Relaxed structures: Fe(110) on TiO2-ended BaTiO3(001) (cubic perovskite structure)

The metal film is strained to fit the substrate, and the learned potential PET-MAD placed it. DFT then relaxed the substrate's upper half and the film's two nearest planes, with the rest of the film rigid.

The substrate's slab alone (9 Ba, 27 O and 9 Ti atoms), relaxed in r2SCAN+rVV10:
45
Lattice="3.9824 3.9824 0 -7.9648 3.9824 0 0 0 28.5566" pbc="T T F"
Ba 0.006 0.007 5.522
O -1.995 1.987 5.5
O 1.987 1.987 5.5
Ba -3.976 3.989 5.522
Ba 0.006 3.989 5.522
O -1.995 5.97 5.5
Ti -1.978 2.006 7.386
O -0.008 1.987 7.413
Ti 2.004 2.006 7.386
O -5.978 3.974 7.413
O -1.995 3.974 7.413
O 1.987 3.974 7.413
O -3.99 5.969 7.413
Ti -1.978 5.988 7.386
O -0.008 5.969 7.413
Ba 0 0 9.457
O -1.991 1.991 9.457
O 1.991 1.991 9.457
Ba -3.982 3.982 9.457
Ba 0 3.982 9.457
O -1.991 5.974 9.457
Ti -1.93 1.916 11.41
O -4.029 2.022 11.435
O -0.045 2.022 11.435
O -5.998 4.04 11.437
O -2.016 4.038 11.437
O 1.967 4.039 11.437
Ti -5.913 5.898 11.41
Ti -1.931 5.899 11.411
O -4.028 6.005 11.435
O -1.991 2.017 13.446
O 1.991 2.017 13.447
O -1.99 6 13.444
Ba -3.988 3.967 13.522
Ba -0.006 3.966 13.522
Ba -3.99 7.949 13.522
Ti -2.072 1.919 15.319
Ti 1.911 1.917 15.319
Ti -2.07 5.902 15.317
O -3.889 2.056 15.447
O 0.097 2.056 15.449
O -5.918 4.086 15.443
O -1.935 4.085 15.442
O 2.048 4.089 15.444
O -3.887 6.037 15.447

The substrate's slab alone (9 Ba, 27 O and 9 Ti atoms), relaxed in r2SCAN+rVV10:
45
Lattice="3.9824 3.9824 0 -7.9648 3.9824 0 0 0 28.5566" pbc="T T F"
Ba 0.006 0.007 5.522
O -1.995 1.987 5.5
O 1.987 1.987 5.5
Ba -3.976 3.989 5.522
Ba 0.006 3.989 5.522
O -1.995 5.97 5.5
Ti -1.978 2.006 7.386
O -0.008 1.987 7.413
Ti 2.004 2.006 7.386
O -5.978 3.974 7.413
O -1.995 3.974 7.413
O 1.987 3.974 7.413
O -3.99 5.969 7.413
Ti -1.978 5.988 7.386
O -0.008 5.969 7.413
Ba 0 0 9.457
O -1.991 1.991 9.457
O 1.991 1.991 9.457
Ba -3.982 3.982 9.457
Ba 0 3.982 9.457
O -1.991 5.974 9.457
Ti -1.984 1.983 11.404
O -0.005 1.992 11.428
O -5.976 3.987 11.428
O -1.993 3.987 11.428
O 1.989 3.987 11.428
Ti -5.967 5.966 11.404
O -3.988 5.975 11.428
Ti -1.984 5.966 11.404
O -0.005 5.975 11.428
O -2.004 2.003 13.434
O 1.979 2.003 13.434
O -2.004 5.985 13.434
Ba -3.972 3.971 13.506
Ba 0.011 3.971 13.506
Ba -3.972 7.953 13.506
Ti -1.914 1.913 15.31
Ti -5.897 5.895 15.31
Ti -1.914 5.895 15.31
O -4.082 2.051 15.436
O -0.1 2.051 15.436
O -6.034 4.081 15.436
O -2.052 4.081 15.436
O 1.931 4.081 15.436
O -4.082 6.033 15.436

The strained film alone (32 Fe atoms), relaxed in r2SCAN+rVV10:
32
Lattice="3.9824 3.9824 0 -7.9648 3.9824 0 0 0 28.5566" pbc="T T F"
Fe -0.871 0.823 17.787
Fe 1.12 2.815 17.787
Fe -1.369 3.312 17.787
Fe -3.858 3.81 17.787
Fe -6.347 4.308 17.787
Fe 0.623 5.304 17.787
Fe -1.867 5.801 17.787
Fe -4.355 6.299 17.787
Fe 0.124 1.819 19.766
Fe -2.365 2.317 19.766
Fe -4.854 2.815 19.766
Fe 2.115 3.81 19.766
Fe -0.374 4.308 19.766
Fe -2.863 4.806 19.766
Fe -5.352 5.304 19.766
Fe -3.36 7.295 19.766
Fe -0.854 0.806 21.78
Fe 1.137 2.797 21.78
Fe -1.352 3.295 21.78
Fe -3.841 3.793 21.78
Fe -6.33 4.29 21.78
Fe 0.64 5.286 21.78
Fe -1.849 5.784 21.78
Fe -4.338 6.282 21.78
Fe 0.142 1.801 23.799
Fe -2.347 2.299 23.799
Fe -4.836 2.797 23.799
Fe 2.133 3.793 23.799
Fe -0.356 4.29 23.799
Fe -2.845 4.788 23.799
Fe -5.334 5.286 23.799
Fe -3.343 7.277 23.799
